Relaxed point defects in GaAl5O9 (P3c1)

Each is one defect in a periodic cell, named by the atoms that it adds and removes. Nearby atoms may have rearranged, and its site needn't be the most stable one. Unless it was free, the lattice is the bulk crystal's, which may come from another functional.

One Ga vacancy (Al40Ga7O72, net moment 3 μB), relaxed in r2SCAN:
119
Lattice="-9.5937 0 0 4.7968 -8.3084 0 -14.3905 8.3084 13.0717" pbc="T T T"
Al -4.795 -5.549 0.269
Al 0 -5.539 0.255
Al -7.205 -1.381 0.269
Al -2.39 -1.378 0.269
O -3.87 -6.93 1.083
O 0.922 -6.936 1.075
O -6.481 -5.63 1.054
O -1.671 -5.639 1.075
O -4.055 -4.038 1.082
O 0.749 -4.042 1.075
O -6.266 -2.777 1.082
O -1.477 -2.798 1.054
O -8.863 -1.491 1.083
O -4.069 -1.493 1.082
O -6.432 0.12 1.054
O -1.657 0.113 1.083
Al -7.189 -4.154 1.944
Al -2.402 -4.149 1.944
Al -4.8 -0.005 1.944
Al -9.594 0 2.106
Al -9.58 -2.785 2.395
Al -4.797 -2.769 2.428
Al -12.013 1.381 2.395
Al -7.188 1.404 2.395
O -7.958 -5.436 3.225
O -3.158 -5.435 3.232
O -5.701 -4.172 3.239
O -0.907 -4.174 3.225
O -7.924 -2.856 3.232
O -3.13 -2.851 3.239
O -10.352 -1.353 3.167
O -5.56 -1.285 3.239
O -8.043 0.02 3.167
O -3.308 -0.018 3.232
O -10.386 1.333 3.167
O -5.525 1.301 3.225
Al -4.828 -5.631 4.062
Al 0 -5.539 4.085
Al -2.303 -1.366 4.062
Al -7.259 -1.312 4.062
Ga -2.405 -4.152 4.639
Ga -7.19 -4.15 4.639
Ga -4.796 -0.007 4.639
O -8.917 -4.271 5.459
O -4.121 -4.27 5.464
O -11.228 -2.607 5.459
O -6.435 -2.605 5.464
O -8.549 -1.567 5.455
O -3.835 -1.433 5.464
O -11.473 -0.121 5.455
O -6.519 -0.111 5.459
O -13.631 1.55 5.459
O -8.759 1.688 5.455
O -11.035 2.719 5.459
O -6.233 2.721 5.459
Al -9.619 -2.793 6.32
Al -4.797 -2.769 6.346
Al -12 1.418 6.32
Al -7.163 1.375 6.32
Al -11.995 -1.4 6.814
Al -7.181 -1.38 6.814
Al -14.39 2.769 6.79
Al -9.605 2.779 6.814
O -12.922 -2.783 7.628
O -8.12 -2.779 7.635
O -10.311 -1.485 7.595
O -5.519 -1.491 7.628
O -12.738 0.113 7.635
O -7.948 0.121 7.595
O -15.317 1.376 7.621
O -10.521 1.364 7.595
O -12.72 2.664 7.621
O -7.924 2.666 7.635
O -15.134 4.269 7.621
O -10.34 4.274 7.628
Al -14.392 0.004 8.502
Al -9.594 0 8.481
Al -16.785 4.153 8.502
Al -11.995 4.151 8.502
Al -16.792 1.393 8.957
Al -11.997 1.378 8.957
Al -19.187 5.539 8.974
Al -14.382 5.538 8.957
O -13.638 -1.286 9.776
O -8.838 -1.283 9.762
O -15.887 -0.01 9.764
O -11.083 -0.013 9.762
O -13.657 1.296 9.773
O -8.861 1.296 9.762
O -16.034 2.871 9.773
O -11.235 2.863 9.764
O -18.279 4.145 9.776
O -13.481 4.142 9.773
O -11.255 5.449 9.776
O -16.049 5.455 9.764
Al -11.99 -1.384 10.638
Al -7.196 -1.383 10.638
Al -14.39 2.769 10.636
Al -9.594 2.768 10.638
Ga -14.392 0 11.215
Ga -9.594 0 11.207
Ga -16.788 4.156 11.215
Ga -11.991 4.153 11.215
O -17.46 -0.11 11.983
O -12.662 -0.11 11.988
O -15.163 1.554 11.987
O -10.362 1.551 11.983
O -17.748 2.712 11.988
O -12.952 2.708 11.987
O -19.856 4.044 11.989
O -15.056 4.046 11.987
O -17.558 5.707 11.989
O -12.761 5.706 11.988
O -20.148 6.865 11.989
O -15.35 6.868 11.983
Al -16.797 1.382 12.853
Al -11.985 1.379 12.853
Al -19.187 5.539 12.859
Al -14.389 5.547 12.853
